Relaxed structures from a DFT study of MeOH adsorbed on fluorinated monoclinic ZrO2(-111), with 18.0 F per nm²

They can include metastable forms and reference structures, such as a clean host or a free molecule. Learned potentials proposed many of the starting structures, and made any amorphous part.

A slab (CF48H4O49Zr36), relaxed in r2SCAN+rVV10 with the first 48 atoms held:
138
Lattice="11.9703 0 0 -4.9808 11.1149 0 0 0 28" pbc="T T F"
F 9.416 1.998 5.005
F 3.769 5.708 5.004
F -1.879 9.416 5
F 6.556 1.361 5.582
F 0.907 5.067 5.582
F 7.224 8.771 5.582
F 2.499 2.95 5.812
F 8.819 6.657 5.812
F 3.168 10.36 5.813
F -0.054 2.424 5.918
F 6.268 6.127 5.92
F 0.618 9.832 5.919
F 1.662 0.015 6.116
F 7.983 3.722 6.116
F 2.332 7.427 6.116
F 10.669 0.321 6.457
F 5.018 4.027 6.457
F -0.633 7.733 6.457
Zr 9.733 2.516 6.792
Zr 4.082 6.221 6.792
Zr -1.568 9.925 6.79
O 4.276 0.652 6.855
O -1.375 4.358 6.854
O 4.945 8.062 6.856
Zr 6.382 0.217 7.083
Zr 0.731 3.923 7.081
Zr 7.05 7.628 7.082
Zr 3.832 2.529 7.253
Zr -1.818 6.235 7.253
Zr 4.502 9.94 7.253
F 8.421 0.907 7.529
F 2.77 4.612 7.528
F -2.88 8.319 7.529
Zr 0.495 0.382 7.725
Zr 6.815 4.087 7.724
Zr 1.165 7.793 7.724
F 1.828 2.098 7.913
F 8.149 5.802 7.914
F 2.499 9.507 7.915
O 5.924 2.207 7.965
O 0.273 5.912 7.965
O 6.593 9.617 7.966
O -0.662 2.122 8.224
O 5.658 5.827 8.225
O 0.008 9.533 8.225
O 8.57 3.279 8.473
O 2.92 6.984 8.473
O -2.73 10.69 8.473
O 3.85 2.964 9.216
O -1.798 6.664 9.202
O 4.525 10.381 9.191
O 6.651 0.249 9.519
O 1.02 3.954 9.547
O 7.329 7.651 9.516
O 0.226 0.292 9.841
O 6.54 3.995 9.845
O 0.899 7.693 9.84
Zr -0.108 5.732 10.147
Zr 6.234 9.429 10.123
Zr 5.545 2.032 10.165
O 4.252 0.459 10.324
Zr -0.272 2.375 10.349
O -1.403 4.169 10.307
Zr 6.041 6.071 10.334
O 4.915 7.875 10.291
Zr 0.385 9.774 10.32
Zr 8.608 3.539 10.544
Zr 2.968 7.251 10.518
O -1.584 9.146 10.537
Zr -2.698 10.945 10.54
O 9.735 1.739 10.577
O 4.068 5.442 10.567
Zr 8.427 0.181 10.734
Zr 2.804 3.856 10.791
Zr -2.859 7.583 10.765
O 1.786 1.9 11.049
O 8.105 5.608 11.028
O 2.447 9.32 11.019
O 7.331 1.964 11.37
O 1.675 5.665 11.409
O -3.987 9.363 11.373
O -1.148 6.654 11.703
O 5.137 10.325 11.668
O 4.466 2.91 11.751
O -0.21 2.707 12.41
O 6.081 6.381 12.385
O 0.394 9.973 12.393
O 2.633 0.028 12.635
O 3.286 7.481 12.645
O 8.96 3.781 12.671
F 0.139 0.135 12.941
O -3.26 7.403 12.908
O 3.073 11.096 12.878
O 2.405 3.673 12.982
F 6.487 3.823 12.983
Zr 7.816 5.535 13.123
Zr 2.166 9.238 13.125
Zr 1.514 1.799 13.153
F 0.831 7.486 13.198
F 5.622 1.231 13.365
F 6.208 8.707 13.351
F -0.093 5.098 13.496
Zr 2.051 5.707 13.608
Zr 5.141 10.774 13.614
Zr -1.226 7.093 13.724
Zr 7.662 1.974 13.774
Zr 4.553 3.364 13.783
O 4.097 5.28 13.827
Zr -3.718 9.429 13.76
O 9.777 1.559 13.917
O -1.649 9.007 14.011
Zr -1.388 3.424 14.124
Zr 4.919 7.124 14.109
Zr -0.738 10.794 14.069
F 3.366 1.742 14.324
F -2.423 5.549 14.436
F 3.96 9.256 14.411
F 6.626 5.858 14.745
F 0.389 2.24 14.776
F 1.051 9.677 14.75
F -3.017 10.966 14.928
F 8.51 3.382 15.021
F 2.814 7.108 14.963
F 6.067 2.821 15.055
F 6.466 10.372 15.061
F 7.632 0.765 15.263
F 1.665 4.822 15.302
F 8.082 8.266 15.262
F -0.285 6.914 15.386
F 4.478 0.106 15.906
O 3.864 3.725 15.921
F -1.061 3.903 15.921
F 5.252 7.589 15.907
H 3.014 4.212 15.953
H 3.144 2.103 17.029
H 4.904 2.361 17.053
C 3.937 2.849 17.075
H 3.841 3.462 17.969

A slab (CF48H4O49Zr36), relaxed in r2SCAN+rVV10 with the first 48 atoms held:
138
Lattice="11.9703 0 0 -4.9808 11.1149 0 0 0 28" pbc="T T F"
F 9.416 1.998 5.005
F 3.769 5.708 5.004
F -1.879 9.416 5
F 6.556 1.361 5.582
F 0.907 5.067 5.582
F 7.224 8.771 5.582
F 2.499 2.95 5.812
F 8.819 6.657 5.812
F 3.168 10.36 5.813
F -0.054 2.424 5.918
F 6.268 6.127 5.92
F 0.618 9.832 5.919
F 1.662 0.015 6.116
F 7.983 3.722 6.116
F 2.332 7.427 6.116
F 10.669 0.321 6.457
F 5.018 4.027 6.457
F -0.633 7.733 6.457
Zr 9.733 2.516 6.792
Zr 4.082 6.221 6.792
Zr -1.568 9.925 6.79
O 4.276 0.652 6.855
O -1.375 4.358 6.854
O 4.945 8.062 6.856
Zr 6.382 0.217 7.083
Zr 0.731 3.923 7.081
Zr 7.05 7.628 7.082
Zr 3.832 2.529 7.253
Zr -1.818 6.235 7.253
Zr 4.502 9.94 7.253
F 8.421 0.907 7.529
F 2.77 4.612 7.528
F -2.88 8.319 7.529
Zr 0.495 0.382 7.725
Zr 6.815 4.087 7.724
Zr 1.165 7.793 7.724
F 1.828 2.098 7.913
F 8.149 5.802 7.914
F 2.499 9.507 7.915
O 5.924 2.207 7.965
O 0.273 5.912 7.965
O 6.593 9.617 7.966
O -0.662 2.122 8.224
O 5.658 5.827 8.225
O 0.008 9.533 8.225
O 8.57 3.279 8.473
O 2.92 6.984 8.473
O -2.73 10.69 8.473
O 3.852 2.958 9.202
O -1.795 6.676 9.191
O 4.52 10.374 9.216
O 6.67 0.249 9.547
O 1.009 3.946 9.516
O 7.32 7.659 9.519
O 0.22 0.291 9.845
O 6.549 3.988 9.841
O 0.895 7.702 9.841
Zr 5.543 2.027 10.147
Zr -0.086 5.724 10.122
Zr 6.214 9.442 10.166
O 4.247 0.464 10.308
Zr -0.279 2.366 10.333
O -1.405 4.17 10.29
Zr 6.035 6.069 10.32
O 4.921 7.869 10.324
Zr 0.397 9.785 10.349
Zr 8.618 3.546 10.518
O 4.067 5.441 10.537
Zr 2.952 7.24 10.54
Zr -2.692 10.949 10.544
O 9.719 1.738 10.567
O -1.566 9.149 10.577
Zr -2.874 7.591 10.734
Zr 8.454 0.15 10.791
Zr 2.791 3.878 10.765
O 1.785 1.903 11.027
O 8.098 5.615 11.019
O 2.456 9.31 11.05
O 7.326 1.959 11.409
O 1.663 5.658 11.373
O -3.97 9.374 11.37
O 4.502 2.948 11.703
O -1.183 6.62 11.667
O 5.135 10.32 11.751
O -0.239 2.675 12.385
O 6.045 6.268 12.393
O 0.459 10.116 12.411
O 8.937 3.776 12.645
O 3.302 7.438 12.635
O 2.64 0.076 12.671
O 2.39 3.698 12.908
O -3.247 7.39 12.878
F 0.809 7.545 12.941
F 0.166 0.118 12.984
O 3.075 11.082 12.983
Zr 1.496 1.83 13.122
Zr 7.817 5.532 13.125
F 6.481 3.781 13.197
Zr 2.183 9.209 13.153
F -0.112 5.001 13.351
F 6.291 8.641 13.365
F 5.557 1.393 13.496
Zr 7.701 2.002 13.608
Zr -1.179 7.069 13.613
Zr 4.424 3.387 13.724
O 9.747 1.575 13.829
Zr 1.932 5.724 13.761
Zr -3.639 9.384 13.774
Zr 5.222 10.773 13.784
O -1.524 8.969 13.917
O 4.002 5.302 14.011
Zr -1.401 3.418 14.109
Zr 4.912 7.089 14.068
Zr -0.719 10.834 14.124
F 4.035 9.15 14.323
F 3.228 1.844 14.437
F -2.36 5.551 14.411
F 0.307 2.153 14.745
F 6.701 5.971 14.75
F 1.059 9.649 14.776
F 2.634 7.261 14.928
F 8.463 3.404 14.963
F -2.791 10.792 15.021
F 0.146 6.666 15.06
F 6.735 10.231 15.056
F 7.314 1.118 15.303
F 1.762 4.561 15.262
F 8.301 8.174 15.263
F 5.366 3.209 15.385
O 9.51 0.017 15.921
F 4.589 0.198 15.921
F -1.069 3.884 15.907
F 5.148 7.516 15.905
H 8.661 0.505 15.951
H 3.805 9.508 17.023
H 5.564 9.767 17.055
C 4.597 10.254 17.074
H 4.496 10.866 17.968
